Relaxed structures: CaGa2C2

Films of CaGa2C2 with (110) faces were cut to different thicknesses. Each has the bulk's composition, and bare surfaces. Indices refer to the conventional cell of the ordered crystal (P2/m). The in-plane lattice was held at the bulk's, and all atoms relaxed.

The (110) surface of CaGa2C2 (P2/m), 5.1 Å film, relaxed in PBE (GPAW):
10
Lattice="5.6926 -0.0017 0 -1.1043 5.2405 0 0 0 16.5655" pbc="T T F"
Ca 3.122 0.774 6.921
C 2.57 3.394 6.967
Ga 0.806 2.682 7.244
Ga 4.333 4.106 7.244
C 0.276 0.774 7.593
C -0.277 3.395 8.972
Ga 1.358 0.062 9.322
Ga 4.886 1.485 9.322
C 3.122 0.774 9.598
Ca 2.569 3.394 9.645

The (110) surface of CaGa2C2 (P2/m), 7.7 Å film, relaxed in PBE (GPAW):
15
Lattice="5.6926 -0.0017 0 -1.1043 5.2405 0 0 0 19.1265" pbc="T T F"
C 2.844 3.128 7.037
Ca 3.395 0.507 7.065
Ga 1.028 2.401 7.236
Ga 4.659 3.854 7.234
C 0.552 0.507 7.776
C 3.398 0.506 9.563
Ga 5.187 1.195 9.563
C -0.001 3.127 9.563
Ca 2.845 3.126 9.563
Ga 0.504 5.056 9.563
C 0.551 0.506 11.351
Ga 1.032 2.398 11.893
Ga 4.662 3.85 11.891
Ca 3.4 0.504 12.061
C 2.847 3.124 12.09

The (110) surface of CaGa2C2 (P2/m), 10.2 Å film, relaxed in PBE (GPAW):
20
Lattice="5.6926 -0.0017 0 -1.1043 5.2405 0 0 0 21.6875" pbc="T T F"
Ga 3.967 4.713 6.519
Ca 2.619 1.197 6.583
C 2.294 3.761 6.84
C 5.217 1.41 6.984
Ga 0.384 3.289 7.233
Ga 5.192 1.419 9.043
Ca 2.81 3.649 9.252
C 0.108 3.401 9.402
Ga 1.413 0.06 10.21
C 3.401 1.095 10.328
C 3.393 2.001 11.36
Ga -0.312 3.037 11.478
C -0.111 4.937 12.285
Ca 2.88 4.688 12.436
Ga 1.603 1.677 12.645
Ga -0.386 5.049 14.455
C 1.578 1.686 14.704
C 3.396 4.576 14.848
Ca 4.175 1.899 15.104
Ga 1.723 3.623 15.169
